Relaxed surfaces of Mn3Cu2 (I4/mmm)

Miller indices refer to the conventional cell with roughly a = 3.1 Å, c = 13.6 Å. A slab's termination, or an adsorbate's site, needn't be the most stable one. Unless it was free, the lattice is the bulk crystal's, which may come from another functional.

A (001) slab (4 Cu and 6 Mn atoms, net moment 0.4 μB), relaxed in r2SCAN with the first 4 atoms held:
10
Lattice="3.1256 0 0 0 3.1256 0 0 0 26.601" pbc="T T F"
Mn 1.563 1.563 11.249
Cu 0 0 12.629
Mn 1.563 1.563 13.972
Cu 0 0 15.315
Mn 0 0 7.166
Cu 1.563 1.563 8.468
Mn 0 0 9.861
Mn 1.563 1.563 16.698
Mn 0 0 18.131
Cu 1.563 1.563 19.394

A (105) slab (24 Cu and 36 Mn atoms), relaxed in r2SCAN:
60
Lattice="3.1256 0 0 0 20.7591 0 0 0 24.6021" pbc="T T F"
Mn 0 2.215 7.14
Mn 0 6.318 7.059
Mn 1.563 8.533 7.098
Mn 1.563 12.595 7.14
Mn 1.563 16.697 7.059
Mn 0 18.913 7.098
Cu 1.563 4.295 7.248
Cu 0 14.675 7.248
Cu 1.563 0.197 7.354
Cu 0 10.577 7.354
Cu 1.563 2.055 9.219
Mn 0 4.114 9.201
Mn 1.563 6.234 9.185
Cu 0 8.312 9.201
Cu 0 12.434 9.219
Mn 1.563 14.493 9.201
Mn 0 16.613 9.185
Cu 1.563 18.692 9.201
Mn 1.563 10.37 9.279
Mn 0 20.75 9.279
Mn 0 1.793 11.267
Mn 1.563 3.889 11.262
Cu 0 5.966 11.281
Mn 1.563 8.019 11.268
Cu 0 10.078 11.296
Mn 1.563 12.172 11.267
Mn 0 14.269 11.262
Cu 1.563 16.346 11.281
Mn 0 18.399 11.268
Cu 1.563 20.457 11.296
Mn 1.563 1.528 13.335
Cu 0 3.622 13.306
Mn 1.563 5.681 13.334
Cu 0 7.733 13.321
Mn 1.563 9.811 13.34
Mn 0 11.907 13.335
Cu 1.563 14.002 13.306
Mn 0 16.06 13.334
Cu 1.563 18.113 13.321
Mn 0 20.19 13.34
Mn 1.563 3.33 15.323
Mn 0 13.709 15.323
Cu 0 1.266 15.383
Cu 0 5.388 15.401
Mn 1.563 7.466 15.417
Mn 0 9.586 15.401
Cu 1.563 11.645 15.383
Cu 1.563 15.767 15.401
Mn 0 17.846 15.417
Mn 1.563 19.966 15.401
Cu 0 3.123 17.248
Cu 1.563 13.503 17.248
Cu 1.563 9.405 17.354
Cu 0 19.784 17.354
Mn 1.563 1.105 17.462
Mn 1.563 5.167 17.504
Mn 0 7.382 17.543
Mn 0 11.484 17.462
Mn 0 15.546 17.504
Mn 1.563 17.761 17.543

A (110) slab (24 Cu and 36 Mn atoms), relaxed in r2SCAN:
60
Lattice="4.4203 0 0 0 13.6639 0 0 0 25.3307" pbc="T T F"
Mn 0 0 7.124
Mn 0 2.717 7.116
Mn 2.21 4.115 7.116
Mn 2.21 6.832 7.124
Mn 2.21 9.549 7.116
Mn 0 10.946 7.116
Cu 2.21 1.325 7.223
Cu 0 5.507 7.223
Cu 0 8.157 7.223
Cu 2.21 12.339 7.223
Cu 0 1.345 9.341
Mn 2.21 2.735 9.345
Mn 0 4.097 9.345
Cu 2.21 5.487 9.341
Cu 2.21 8.177 9.341
Mn 0 9.567 9.345
Mn 2.21 10.929 9.345
Cu 0 12.319 9.341
Mn 2.21 0 9.378
Mn 0 6.832 9.378
Mn 0 0 11.551
Cu 2.21 1.351 11.569
Mn 0 2.726 11.553
Mn 2.21 4.106 11.553
Cu 0 5.481 11.569
Mn 2.21 6.832 11.551
Cu 0 8.183 11.569
Mn 2.21 9.558 11.553
Mn 0 10.938 11.553
Cu 2.21 12.313 11.569
Mn 2.21 0 13.78
Cu 0 1.351 13.762
Mn 2.21 2.726 13.778
Mn 0 4.106 13.778
Cu 2.21 5.481 13.762
Mn 0 6.832 13.78
Cu 2.21 8.183 13.762
Mn 0 9.558 13.778
Mn 2.21 10.938 13.778
Cu 0 12.313 13.762
Mn 0 0 15.953
Cu 2.21 1.345 15.99
Mn 0 2.735 15.985
Mn 2.21 4.097 15.985
Cu 0 5.487 15.99
Mn 2.21 6.832 15.953
Cu 0 8.177 15.99
Mn 2.21 9.567 15.985
Mn 0 10.929 15.985
Cu 2.21 12.319 15.99
Cu 0 1.325 18.108
Cu 2.21 5.507 18.108
Cu 2.21 8.157 18.108
Cu 0 12.339 18.108
Mn 2.21 0 18.206
Mn 2.21 2.717 18.215
Mn 0 4.115 18.215
Mn 0 6.832 18.206
Mn 0 9.549 18.215
Mn 2.21 10.946 18.215

A (103) slab (20 Cu and 30 Mn atoms), relaxed in r2SCAN:
50
Lattice="3.1256 0 0 0 16.5719 0 0 0 26.6611" pbc="T T F"
Mn 0 7.583 7.212
Mn 1.563 15.869 7.212
Cu 1.563 5.585 7.715
Cu 0 13.871 7.715
Mn 0 3.505 8.134
Mn 1.563 11.791 8.134
Cu 1.563 1.534 8.779
Cu 0 9.82 8.779
Mn 1.563 7.831 9.244
Mn 0 16.117 9.244
Mn 0 5.766 9.7
Mn 1.563 14.052 9.7
Cu 1.563 3.761 10.208
Cu 0 12.047 10.208
Mn 0 1.786 10.782
Mn 1.563 10.072 10.782
Cu 0 8.076 11.298
Cu 1.563 16.362 11.298
Mn 1.563 6.042 11.769
Mn 0 14.328 11.769
Mn 0 4.017 12.287
Mn 1.563 12.303 12.287
Cu 1.563 1.997 12.831
Cu 0 10.283 12.831
Mn 0 0 13.331
Mn 1.563 8.286 13.331
Cu 0 6.289 13.83
Cu 1.563 14.575 13.83
Mn 1.563 4.269 14.374
Mn 0 12.555 14.374
Mn 0 2.244 14.892
Mn 1.563 10.53 14.892
Cu 1.563 0.21 15.363
Cu 0 8.496 15.363
Mn 1.563 6.5 15.879
Mn 0 14.786 15.879
Cu 0 4.525 16.453
Cu 1.563 12.81 16.453
Mn 1.563 2.52 16.961
Mn 0 10.806 16.961
Mn 0 0.455 17.417
Mn 1.563 8.741 17.417
Cu 0 6.752 17.882
Cu 1.563 15.038 17.882
Mn 1.563 4.781 18.528
Mn 0 13.067 18.528
Cu 0 2.701 18.947
Cu 1.563 10.987 18.947
Mn 1.563 0.703 19.449
Mn 0 8.989 19.449

A (107) slab (28 Cu and 42 Mn atoms), relaxed in r2SCAN:
70
Lattice="3.1256 0 0 0 25.7955 0 0 0 25.8695" pbc="T T F"
Mn 1.563 2.163 7.211
Cu 0 4.206 7.503
Mn 1.563 6.248 7.639
Cu 1.563 16.942 7.703
Mn 0 19.008 7.768
Mn 0 8.445 8.022
Mn 1.563 21.233 8.108
Cu 1.563 10.45 8.607
Cu 0 23.252 8.65
Mn 1.563 25.33 8.735
Mn 0 12.494 8.775
Cu 0 1.576 9.111
Cu 1.563 14.622 9.132
Mn 1.563 3.683 9.416
Mn 0 16.598 9.576
Mn 0 5.799 9.713
Mn 1.563 18.676 9.849
Cu 1.563 7.863 10.042
Cu 0 20.732 10.153
Mn 0 9.893 10.464
Mn 1.563 22.765 10.524
Cu 1.563 11.936 10.786
Cu 0 24.819 10.772
Mn 1.563 1.055 11.083
Mn 0 13.987 11.07
Mn 0 3.127 11.414
Mn 1.563 16.052 11.53
Cu 1.563 5.192 11.732
Cu 0 18.105 11.877
Mn 0 7.233 12.021
Mn 1.563 20.14 12.157
Cu 1.563 9.266 12.389
Cu 0 22.166 12.475
Mn 0 11.324 12.768
Mn 1.563 24.228 12.775
Mn 0 0.495 13.094
Mn 1.563 13.398 13.103
Cu 1.563 2.557 13.395
Cu 0 15.456 13.482
Mn 0 4.582 13.713
Mn 1.563 17.49 13.85
Cu 1.563 6.618 13.993
Cu 0 19.531 14.137
Mn 0 8.67 14.341
Mn 1.563 21.595 14.456
Mn 1.563 10.736 14.801
Mn 0 23.668 14.786
Cu 0 12.786 15.085
Cu 1.563 25.7 15.098
Mn 0 1.958 15.346
Mn 1.563 14.83 15.407
Cu 1.563 3.991 15.717
Cu 0 16.859 15.829
Mn 0 6.046 16.021
Mn 1.563 18.923 16.157
Mn 1.563 8.124 16.294
Mn 0 21.04 16.454
Cu 0 10.1 16.739
Cu 1.563 23.147 16.758
Mn 1.563 12.228 17.096
Mn 0 25.189 17.134
Cu 1.563 1.471 17.219
Cu 0 14.273 17.263
Mn 0 3.49 17.762
Mn 1.563 16.278 17.849
Mn 1.563 5.714 18.102
Cu 0 7.78 18.167
Mn 0 18.474 18.232
Cu 1.563 20.517 18.367
Mn 0 22.56 18.657

A (101) slab (20 Cu and 30 Mn atoms), relaxed in r2SCAN:
50
Lattice="3.1256 0 0 0 14.0168 0 0 0 28.9157" pbc="T T F"
Cu 1.563 1.768 7.296
Cu 0 8.776 7.296
Mn 1.563 4.353 7.761
Mn 0 11.361 7.761
Mn 1.563 6.996 8.377
Mn 0 14.005 8.377
Mn 0 2.678 9.001
Mn 1.563 9.687 9.001
Cu 0 5.356 9.565
Cu 1.563 12.365 9.565
Cu 1.563 0.96 10.21
Cu 0 7.969 10.21
Mn 1.563 3.666 10.818
Mn 0 10.674 10.818
Mn 1.563 6.305 11.402
Mn 0 13.313 11.402
Mn 0 1.963 12.015
Mn 1.563 8.971 12.015
Cu 0 4.653 12.643
Cu 1.563 11.661 12.643
Cu 1.563 0.264 13.223
Cu 0 7.272 13.223
Mn 1.563 2.961 13.848
Mn 0 9.969 13.848
Mn 1.563 5.614 14.458
Mn 0 12.623 14.458
Mn 0 1.26 15.068
Mn 1.563 8.268 15.068
Cu 0 3.956 15.693
Cu 1.563 10.965 15.693
Cu 0 6.576 16.273
Cu 1.563 13.585 16.273
Mn 1.563 2.258 16.9
Mn 0 9.266 16.9
Mn 1.563 4.924 17.514
Mn 0 11.933 17.514
Mn 0 0.555 18.098
Mn 1.563 7.563 18.098
Cu 0 3.26 18.706
Cu 1.563 10.269 18.706
Cu 0 5.873 19.351
Cu 1.563 12.881 19.351
Mn 1.563 1.542 19.915
Mn 0 8.551 19.915
Mn 1.563 4.233 20.539
Mn 0 11.241 20.539
Mn 1.563 6.876 21.155
Mn 0 13.884 21.155
Cu 0 2.453 21.619
Cu 1.563 9.461 21.619

A (102) slab (20 Cu and 30 Mn atoms), relaxed in r2SCAN with the first 18 atoms held:
50
Lattice="3.1256 0 0 0 15.026 0 0 0 28.7953" pbc="T T F"
Mn 0 14.902 11.978
Mn 1.563 4.262 12.266
Mn 0 8.649 12.554
Cu 1.563 12.996 12.825
Cu 0 2.391 13.128
Mn 1.563 6.738 13.399
Mn 0 11.125 13.687
Mn 1.563 0.485 13.975
Cu 0 4.833 14.246
Cu 1.563 9.254 14.55
Mn 0 13.601 14.82
Mn 1.563 2.962 15.108
Mn 0 7.348 15.396
Cu 1.563 11.696 15.667
Cu 0 1.09 15.971
Mn 1.563 5.438 16.241
Mn 0 9.825 16.529
Mn 1.563 14.211 16.818
Cu 1.563 0.576 7.314
Mn 1.563 9.405 7.779
Mn 0 13.636 8.011
Mn 1.563 3.046 8.296
Cu 0 7.543 8.635
Cu 1.563 11.835 8.941
Mn 0 1.147 9.159
Mn 1.563 5.565 9.378
Mn 0 9.971 9.753
Cu 1.563 14.272 10.01
Cu 0 3.709 10.257
Mn 1.563 8.037 10.569
Mn 0 12.428 10.87
Mn 1.563 1.786 11.139
Cu 0 6.131 11.389
Cu 1.563 10.559 11.726
Cu 0 3.528 17.069
Cu 1.563 7.955 17.406
Mn 0 12.301 17.657
Mn 1.563 1.658 17.925
Mn 0 6.05 18.226
Cu 1.563 10.378 18.538
Cu 0 14.841 18.785
Mn 1.563 4.116 19.043
Mn 0 8.522 19.417
Mn 1.563 12.94 19.636
Cu 0 2.252 19.854
Cu 1.563 6.544 20.161
Mn 0 11.041 20.499
Mn 1.563 0.451 20.784
Mn 0 4.682 21.016
Cu 0 13.511 21.481

A (100) slab (20 Cu and 30 Mn atoms), relaxed in r2SCAN:
50
Lattice="3.1256 0 0 0 13.6639 0 0 0 28.3453" pbc="T T F"
Mn 1.563 4.035 7.14
Mn 1.563 9.629 7.14
Mn 1.563 6.832 7.168
Cu 1.563 1.29 7.262
Cu 1.563 12.373 7.262
Cu 0 5.459 8.645
Cu 0 8.205 8.645
Mn 0 2.688 8.703
Mn 0 10.975 8.703
Mn 0 0 8.758
Mn 1.563 6.832 10.232
Cu 1.563 1.344 10.325
Mn 1.563 4.104 10.251
Mn 1.563 9.56 10.251
Cu 1.563 12.32 10.325
Mn 0 0 11.848
Mn 0 2.734 11.828
Cu 0 5.493 11.815
Cu 0 8.171 11.815
Mn 0 10.93 11.828
Cu 1.563 1.346 13.394
Mn 1.563 4.112 13.381
Mn 1.563 6.832 13.375
Mn 1.563 9.552 13.381
Cu 1.563 12.317 13.394
Mn 0 0 14.971
Mn 0 2.72 14.964
Cu 0 5.486 14.951
Cu 0 8.178 14.951
Mn 0 10.944 14.964
Cu 1.563 1.339 16.53
Mn 1.563 4.098 16.517
Mn 1.563 6.832 16.497
Mn 1.563 9.566 16.517
Cu 1.563 12.325 16.53
Cu 0 5.488 18.02
Cu 0 8.176 18.02
Mn 0 0 18.114
Mn 0 2.728 18.094
Mn 0 10.936 18.094
Mn 1.563 4.143 19.642
Mn 1.563 6.832 19.587
Mn 1.563 9.52 19.642
Cu 1.563 1.373 19.701
Cu 1.563 12.291 19.701
Cu 0 5.542 21.083
Cu 0 8.122 21.083
Mn 0 0 21.177
Mn 0 2.797 21.205
Mn 0 10.867 21.205
